Relaxed structures from a DFT study of these cases:
- a 2-atom Au cluster on 4H-SiC(0001), with one H on each top Si atom
- a single Au adatom on 4H-SiC(0001), with one H on each top Si atom
- a 3-atom Au cluster on 4H-SiC(0001), with one H on each top Si atom

They can include metastable forms and reference structures, such as a clean host or a free molecule. Learned potentials proposed many of the starting structures, and made any amorphous part.

A slab (Au3C48H24Si48, net moment 1 μB), relaxed in PBEsol with the first 36 atoms held:
123
Lattice="10.6518 0 0 -5.3259 9.2248 0 0 0 29.3" pbc="T T F"
H 0 0 2
H 5.326 0 2
H 2.663 1.537 2
H 7.989 1.537 2
H 0 3.075 2
H 5.326 3.075 2
H -2.663 4.612 2
H 2.663 4.612 2
H 0 6.15 2
H 5.326 6.15 2
H -2.663 7.687 2
H 2.663 7.687 2
C 0 0 3.098
C 5.326 0 3.098
C 2.663 1.537 3.098
C 7.989 1.537 3.098
C 0 3.075 3.098
C 5.326 3.075 3.098
C -2.663 4.612 3.098
C 2.663 4.612 3.098
C 0 6.15 3.098
C 5.326 6.15 3.098
C -2.663 7.687 3.098
C 2.663 7.687 3.098
Si 3.551 0 3.729
Si 8.876 0 3.729
Si 0.888 1.537 3.729
Si 6.214 1.537 3.729
Si -1.775 3.075 3.729
Si 3.551 3.075 3.729
Si 0.888 4.612 3.729
Si 6.214 4.612 3.729
Si -1.775 6.15 3.729
Si 3.551 6.15 3.729
Si -4.438 7.687 3.729
Si 0.888 7.687 3.729
C 3.551 -0.001 5.616
C 8.877 0 5.617
C 0.887 1.537 5.618
C 6.214 1.538 5.618
C -1.775 3.075 5.618
C 3.553 3.074 5.615
C 0.889 4.612 5.616
C 6.213 4.614 5.62
C -1.776 6.148 5.615
C 3.551 6.15 5.618
C -4.438 7.687 5.618
C 0.889 7.687 5.617
Si 5.326 0 6.247
Si 2.664 1.538 6.244
Si 7.989 1.537 6.248
Si 0.001 3.075 6.248
Si 5.326 3.075 6.249
Si -2.663 4.613 6.25
Si 2.665 4.61 6.245
Si -0.001 6.149 6.244
Si -2.662 7.685 6.246
Si 2.665 7.688 6.247
Si 5.325 9.223 6.247
Si 5.325 6.152 6.254
C 5.325 0 8.132
C 2.665 1.539 8.125
C 7.99 1.536 8.133
C 0.001 3.075 8.132
C 5.327 3.076 8.134
C -2.664 4.613 8.134
C 2.666 4.608 8.127
C -0.002 6.149 8.125
C 5.323 6.155 8.145
C -2.661 7.683 8.128
C 2.665 7.688 8.132
C 5.325 9.224 8.133
Si -0.886 1.537 8.767
Si 4.438 1.538 8.768
Si 1.776 3.073 8.768
Si 7.102 3.074 8.771
Si -0.888 4.612 8.768
Si 4.438 4.613 8.775
Si 1.774 6.145 8.75
Si -3.551 6.151 8.775
Si -0.886 7.686 8.768
Si 4.434 7.694 8.784
Si -3.546 9.223 8.753
Si 1.775 9.224 8.765
C 1.77 6.134 10.629
C -3.535 9.221 10.631
C -0.885 1.537 10.659
C 4.44 1.538 10.66
C 1.776 3.068 10.663
C 7.103 3.073 10.662
C -0.888 4.612 10.661
C 4.438 4.614 10.668
C -3.552 6.151 10.669
C -0.882 7.684 10.663
C 4.432 7.698 10.702
C 1.775 9.223 10.659
Si 0.03 0.014 11.3
Si 5.329 0 11.28
Si 2.663 1.528 11.273
Si 7.992 1.534 11.281
Si -0.001 3.072 11.281
Si 5.327 3.074 11.28
Si -2.662 4.611 11.281
Si 2.658 4.611 11.274
Si 0.008 6.146 11.271
Si 5.325 6.151 11.3
Si -2.66 7.692 11.276
Si 2.636 7.669 11.291
H 5.332 0.003 12.786
H 2.645 1.501 12.781
H 7.987 1.541 12.785
H -0.006 3.072 12.786
H 5.328 3.07 12.784
H -2.659 4.608 12.784
H 2.638 4.635 12.78
H 5.335 6.133 12.804
H 0.046 6.151 12.781
H -2.668 7.719 12.781
Au 0.198 0.088 13.619
Au 2.451 7.542 13.611
H 2.508 7.595 15.547
H 0.113 0.058 15.55
Au 3.974 8.437 15.56

A slab (Au3C48H24Si48, net moment 1 μB), relaxed in rev-vdW-DF2 with the first 36 atoms held:
123
Lattice="10.6518 0 0 -5.3259 9.2248 0 0 0 29.3" pbc="T T F"
H 0 0 2
H 5.326 0 2
H 2.663 1.537 2
H 7.989 1.537 2
H 0 3.075 2
H 5.326 3.075 2
H -2.663 4.612 2
H 2.663 4.612 2
H 0 6.15 2
H 5.326 6.15 2
H -2.663 7.687 2
H 2.663 7.687 2
C 0 0 3.098
C 5.326 0 3.098
C 2.663 1.537 3.098
C 7.989 1.537 3.098
C 0 3.075 3.098
C 5.326 3.075 3.098
C -2.663 4.612 3.098
C 2.663 4.612 3.098
C 0 6.15 3.098
C 5.326 6.15 3.098
C -2.663 7.687 3.098
C 2.663 7.687 3.098
Si 3.551 0 3.729
Si 8.876 0 3.729
Si 0.888 1.537 3.729
Si 6.214 1.537 3.729
Si -1.775 3.075 3.729
Si 3.551 3.075 3.729
Si 0.888 4.612 3.729
Si 6.214 4.612 3.729
Si -1.775 6.15 3.729
Si 3.551 6.15 3.729
Si -4.438 7.687 3.729
Si 0.888 7.687 3.729
C 3.551 -0.001 5.623
C 8.877 0 5.624
C 0.887 1.536 5.624
C 6.214 1.538 5.624
C -1.776 3.075 5.624
C 3.552 3.074 5.622
C 0.888 4.612 5.623
C 6.213 4.614 5.626
C -1.775 6.149 5.622
C 3.551 6.15 5.625
C -4.438 7.687 5.625
C 0.889 7.687 5.624
Si 5.327 0 6.259
Si 2.664 1.538 6.257
Si 7.989 1.537 6.261
Si 0 3.074 6.259
Si 5.326 3.076 6.261
Si -2.664 4.613 6.261
Si 2.664 4.611 6.258
Si 0 6.149 6.256
Si 5.324 6.153 6.266
Si -2.662 7.685 6.258
Si 2.665 7.688 6.261
Si 5.325 9.223 6.261
C 5.326 0 8.148
C 2.665 1.538 8.143
C 0 3.074 8.148
C 5.327 3.077 8.15
C 2.665 4.609 8.146
C 7.987 4.613 8.15
C -0.001 6.149 8.143
C -2.661 7.684 8.146
C 7.99 1.536 8.152
C 5.323 6.155 8.162
C 2.665 7.687 8.153
C 5.326 9.223 8.154
Si -0.886 1.537 8.792
Si 4.439 1.538 8.787
Si 1.776 3.072 8.789
Si 7.101 3.075 8.792
Si -0.888 4.612 8.787
Si 4.438 4.613 8.796
Si 1.774 6.145 8.779
Si -3.551 6.151 8.797
Si -0.885 7.686 8.789
Si 4.435 7.694 8.809
Si -3.546 9.224 8.78
Si 1.775 9.224 8.791
C -0.885 1.537 10.692
C 4.441 1.539 10.683
C 1.775 3.068 10.688
C 7.102 3.074 10.689
C -0.89 4.611 10.683
C 4.438 4.613 10.696
C 1.77 6.134 10.666
C -3.551 6.151 10.696
C -0.881 7.685 10.688
C 4.433 7.697 10.735
C -3.534 9.222 10.667
C 1.775 9.223 10.692
Si 0.028 0.014 11.342
Si 5.326 0.002 11.314
Si 2.668 1.532 11.306
Si 7.99 1.536 11.318
Si -0.001 3.076 11.314
Si 5.327 3.073 11.314
Si -2.662 4.611 11.314
Si 2.659 4.607 11.311
Si 0.002 6.143 11.306
Si 5.327 6.148 11.336
Si -2.657 7.689 11.311
Si 2.638 7.67 11.337
H 5.313 0.014 12.815
H 2.672 1.522 12.809
H 7.979 1.555 12.818
H -0.005 3.093 12.815
H 5.327 3.067 12.814
H -2.656 4.608 12.814
H 2.644 4.608 12.812
H 0.01 6.135 12.809
H 5.344 6.119 12.835
H -2.648 7.702 12.812
Au 0.197 0.098 13.675
Au 2.462 7.557 13.67
H 0.118 0.079 15.647
H 2.509 7.615 15.643
Au 3.977 8.458 15.672
